Relaxed structures from a DFT study of IrI3 adsorbed on Al/Ir-terminated IrAl(110)

They can include metastable forms and reference structures, such as a clean host or a free molecule. Learned potentials proposed many of the starting structures, and made any amorphous part.

A slab (Al32I3Ir33), relaxed in rev-vdW-DF2 with the first 32 atoms held:
68
Lattice="10.4141 0 0 -3.4714 9.8185 0 0 0 22.5" pbc="T T F"
Ir 0.868 1.227 6
Al 3.471 1.227 6
Ir 6.075 1.227 6
Al 8.678 1.227 6
Al 0 3.682 6
Ir 2.603 3.682 6
Al 5.207 3.682 6
Ir 7.81 3.682 6
Ir -0.868 6.136 6
Al 1.736 6.136 6
Ir 4.339 6.136 6
Al 6.943 6.136 6
Al -1.736 8.591 6
Ir 0.868 8.591 6
Al 3.471 8.591 6
Ir 6.075 8.591 6
Al 0 0 8.126
Ir 2.603 0 8.126
Al 5.207 0 8.126
Ir 7.81 0 8.126
Ir -0.868 2.455 8.126
Al 1.736 2.455 8.126
Ir 4.339 2.455 8.126
Al 6.943 2.455 8.126
Al -1.736 4.909 8.126
Ir 0.868 4.909 8.126
Al 3.471 4.909 8.126
Ir 6.075 4.909 8.126
Ir -2.603 7.364 8.126
Al 0 7.364 8.126
Ir 2.603 7.364 8.126
Al 5.207 7.364 8.126
Ir 0.876 1.223 10.204
Ir 6.084 1.212 10.222
Al 0.012 3.7 10.236
Ir 2.623 3.665 10.207
Ir 7.803 3.695 10.191
Al 1.722 6.125 10.248
Ir 4.352 6.127 10.215
Ir -0.897 6.159 10.215
Ir 0.863 8.592 10.195
Ir 6.074 8.591 10.248
Al 3.478 1.229 10.266
Al 8.691 1.229 10.287
Al 5.204 3.67 10.254
Al 6.943 6.145 10.304
Al -1.735 8.599 10.29
Al 3.47 8.581 10.285
Ir -0.814 2.535 12.246
Ir 2.65 0.038 12.273
Ir 4.4 2.46 12.33
Ir 6.085 4.816 12.298
Ir 0.854 4.901 12.267
Ir 2.559 7.318 12.252
Ir 7.79 0.005 12.351
Al 7.034 2.432 12.385
Ir -2.568 7.362 12.366
Al 0.074 0.132 12.467
Al 1.775 2.49 12.524
Al -1.72 4.918 12.495
Al 3.39 4.915 12.464
Al 5.138 7.244 12.48
Al 0.017 7.344 12.47
Al 1.73 9.797 12.457
Ir 6.08 8.609 14.193
I 5.046 3.799 14.699
I 7.554 0.172 15.099
I -2.287 7.318 15.113

A slab (Al32I3Ir33), relaxed in rev-vdW-DF2 with the first 32 atoms held:
68
Lattice="10.4141 0 0 -3.4714 9.8185 0 0 0 22.5" pbc="T T F"
Ir 0.868 1.227 6
Al 3.471 1.227 6
Ir 6.075 1.227 6
Al 8.678 1.227 6
Al 0 3.682 6
Ir 2.603 3.682 6
Al 5.207 3.682 6
Ir 7.81 3.682 6
Ir -0.868 6.136 6
Al 1.736 6.136 6
Ir 4.339 6.136 6
Al 6.943 6.136 6
Al -1.736 8.591 6
Ir 0.868 8.591 6
Al 3.471 8.591 6
Ir 6.075 8.591 6
Al 0 0 8.126
Ir 2.603 0 8.126
Al 5.207 0 8.126
Ir 7.81 0 8.126
Ir -0.868 2.455 8.126
Al 1.736 2.455 8.126
Ir 4.339 2.455 8.126
Al 6.943 2.455 8.126
Al -1.736 4.909 8.126
Ir 0.868 4.909 8.126
Al 3.471 4.909 8.126
Ir 6.075 4.909 8.126
Ir -2.603 7.364 8.126
Al 0 7.364 8.126
Ir 2.603 7.364 8.126
Al 5.207 7.364 8.126
Ir 0.87 1.24 10.214
Ir 6.068 1.227 10.2
Ir 2.596 3.688 10.205
Al 5.205 3.682 10.248
Ir 7.839 3.669 10.213
Ir -0.877 6.141 10.216
Ir 4.321 6.154 10.218
Ir 0.864 8.589 10.222
Ir 6.075 8.584 10.204
Al 3.472 1.237 10.287
Al 8.666 1.236 10.268
Al 0.001 3.693 10.284
Al 1.734 6.135 10.289
Al 6.943 6.121 10.289
Al -1.74 8.576 10.274
Al 3.464 8.591 10.263
Ir 7.737 0.04 12.25
Al -0.021 0.075 12.295
Ir 4.333 2.502 12.286
Ir 6.04 4.846 12.268
Ir 0.87 4.901 12.295
Ir -2.584 7.325 12.313
Ir -0.887 9.775 12.335
Ir 9.483 2.475 12.364
Al 0.028 7.323 12.444
Al 5.24 7.257 12.441
Ir 2.593 7.444 12.354
Al 5.156 0.072 12.455
Al 1.752 2.471 12.466
Al 6.895 2.46 12.534
Al 3.455 4.928 12.517
Al 8.642 4.911 12.506
Ir 6.127 8.735 14.222
I 3.591 8.086 14.868
I -1.712 8.977 14.861
I 9.379 1.672 14.997

A slab (Al32I3Ir33), relaxed in rev-vdW-DF2 with the first 32 atoms held:
68
Lattice="10.4141 0 0 -3.4714 9.8185 0 0 0 22.5" pbc="T T F"
Ir 0.868 1.227 6
Al 3.471 1.227 6
Ir 6.075 1.227 6
Al 8.678 1.227 6
Al 0 3.682 6
Ir 2.603 3.682 6
Al 5.207 3.682 6
Ir 7.81 3.682 6
Ir -0.868 6.136 6
Al 1.736 6.136 6
Ir 4.339 6.136 6
Al 6.943 6.136 6
Al -1.736 8.591 6
Ir 0.868 8.591 6
Al 3.471 8.591 6
Ir 6.075 8.591 6
Al 0 0 8.126
Ir 2.603 0 8.126
Al 5.207 0 8.126
Ir 7.81 0 8.126
Ir -0.868 2.455 8.126
Al 1.736 2.455 8.126
Ir 4.339 2.455 8.126
Al 6.943 2.455 8.126
Al -1.736 4.909 8.126
Ir 0.868 4.909 8.126
Al 3.471 4.909 8.126
Ir 6.075 4.909 8.126
Ir -2.603 7.364 8.126
Al 0 7.364 8.126
Ir 2.603 7.364 8.126
Al 5.207 7.364 8.126
Ir 0.841 1.246 10.217
Ir 6.052 1.252 10.211
Ir 2.629 3.67 10.21
Ir 7.831 3.667 10.232
Ir -0.898 6.149 10.211
Al 1.742 6.149 10.243
Ir 4.348 6.13 10.201
Ir 0.867 8.592 10.191
Al 3.462 8.581 10.243
Ir 6.094 8.57 10.21
Al 3.474 1.223 10.28
Al 8.668 1.225 10.289
Al -0.002 3.692 10.289
Al 5.214 3.685 10.29
Al 6.942 6.129 10.29
Al -1.731 8.59 10.28
Ir 0.911 4.979 12.242
Ir 4.288 9.755 12.242
Ir 6.082 4.904 12.291
Ir 2.623 7.35 12.28
Ir -0.83 9.792 12.255
Ir 4.383 2.385 12.378
Ir 9.534 2.462 12.379
Al 1.788 2.575 12.388
Ir -2.523 7.344 12.378
Al 6.848 9.728 12.386
Al 6.944 2.424 12.465
Al -1.706 4.917 12.465
Al 3.502 4.927 12.505
Al 5.201 7.33 12.507
Al 0.064 7.38 12.501
Al 1.742 9.753 12.5
Ir 0.931 1.181 14.126
I 3.463 2.017 14.963
I -2.488 8.33 14.964
I 9.285 2.626 15.112

A slab (Al32I3Ir33), relaxed in rev-vdW-DF2 with the first 32 atoms held:
68
Lattice="10.4141 0 0 -3.4714 9.8185 0 0 0 22.5" pbc="T T F"
Ir 0.868 1.227 6
Al 3.471 1.227 6
Ir 6.075 1.227 6
Al 8.678 1.227 6
Al 0 3.682 6
Ir 2.603 3.682 6
Al 5.207 3.682 6
Ir 7.81 3.682 6
Ir -0.868 6.136 6
Al 1.736 6.136 6
Ir 4.339 6.136 6
Al 6.943 6.136 6
Al -1.736 8.591 6
Ir 0.868 8.591 6
Al 3.471 8.591 6
Ir 6.075 8.591 6
Al 0 0 8.126
Ir 2.603 0 8.126
Al 5.207 0 8.126
Ir 7.81 0 8.126
Ir -0.868 2.455 8.126
Al 1.736 2.455 8.126
Ir 4.339 2.455 8.126
Al 6.943 2.455 8.126
Al -1.736 4.909 8.126
Ir 0.868 4.909 8.126
Al 3.471 4.909 8.126
Ir 6.075 4.909 8.126
Ir -2.603 7.364 8.126
Al 0 7.364 8.126
Ir 2.603 7.364 8.126
Al 5.207 7.364 8.126
Ir 0.84 1.24 10.214
Al 3.473 1.228 10.248
Ir 6.082 1.222 10.205
Ir 2.61 3.683 10.2
Ir 7.809 3.669 10.214
Ir -0.868 6.144 10.204
Ir 4.343 6.139 10.223
Ir 0.886 8.574 10.219
Ir 6.083 8.587 10.216
Al 8.677 1.217 10.285
Al 0.013 3.674 10.268
Al 5.206 3.672 10.288
Al 1.743 6.137 10.263
Al 6.947 6.152 10.274
Al -1.735 8.608 10.289
Al 3.473 8.593 10.289
Ir 0.942 4.87 12.25
Ir 7.808 0.009 12.295
Ir 2.638 0.064 12.268
Ir 4.345 2.407 12.286
Al 8.698 4.835 12.295
Ir 6.094 4.954 12.335
Ir 7.79 7.404 12.312
Ir -0.805 2.436 12.363
Ir 2.613 7.286 12.354
Al 5.179 7.405 12.446
Al -0.035 7.47 12.443
Al 0.036 0 12.506
Al 6.926 2.439 12.466
Al 1.783 2.45 12.533
Al 3.523 4.838 12.454
Al 1.752 9.801 12.518
Ir -0.922 5.989 14.223
I 6.918 5.741 14.866
I 1.612 6.64 14.867
I -0.697 3.235 14.997

A slab (Al32I3Ir33), relaxed in rev-vdW-DF2 with the first 32 atoms held:
68
Lattice="10.4141 0 0 -3.4714 9.8185 0 0 0 22.5" pbc="T T F"
Ir 0.868 1.227 6
Al 3.471 1.227 6
Ir 6.075 1.227 6
Al 8.678 1.227 6
Al 0 3.682 6
Ir 2.603 3.682 6
Al 5.207 3.682 6
Ir 7.81 3.682 6
Ir -0.868 6.136 6
Al 1.736 6.136 6
Ir 4.339 6.136 6
Al 6.943 6.136 6
Al -1.736 8.591 6
Ir 0.868 8.591 6
Al 3.471 8.591 6
Ir 6.075 8.591 6
Al 0 0 8.126
Ir 2.603 0 8.126
Al 5.207 0 8.126
Ir 7.81 0 8.126
Ir -0.868 2.455 8.126
Al 1.736 2.455 8.126
Ir 4.339 2.455 8.126
Al 6.943 2.455 8.126
Al -1.736 4.909 8.126
Ir 0.868 4.909 8.126
Al 3.471 4.909 8.126
Ir 6.075 4.909 8.126
Ir -2.603 7.364 8.126
Al 0 7.364 8.126
Ir 2.603 7.364 8.126
Al 5.207 7.364 8.126
Ir 0.839 1.249 10.215
Al 3.458 1.216 10.248
Ir 6.088 1.216 10.215
Ir 2.599 3.682 10.195
Ir 7.81 3.68 10.248
Ir -0.859 6.132 10.204
Ir 4.348 6.12 10.221
Al -1.723 8.609 10.236
Ir 0.888 8.574 10.207
Ir 6.068 8.603 10.191
Al 8.679 1.235 10.304
Al 0.002 3.689 10.29
Al 5.207 3.671 10.285
Al 1.742 6.138 10.265
Al 6.956 6.138 10.286
Al 3.469 8.579 10.254
Ir -2.548 7.443 12.246
Ir 4.297 2.408 12.252
Ir 0.916 4.947 12.273
Ir 6.056 4.912 12.35
Ir 2.669 7.366 12.33
Ir 4.353 9.722 12.297
Ir -0.88 9.809 12.267
Ir -0.831 2.452 12.366
Al 5.3 7.339 12.386
Al 0.017 0.007 12.496
Al 5.126 0.005 12.463
Al 6.876 2.333 12.479
Al 1.754 2.434 12.47
Al 3.467 4.886 12.458
Al -1.659 5.04 12.467
Al 0.041 7.398 12.522
Ir 7.815 3.699 14.192
I 3.298 8.718 14.696
I -0.551 2.411 15.113
I 5.818 5.082 15.098
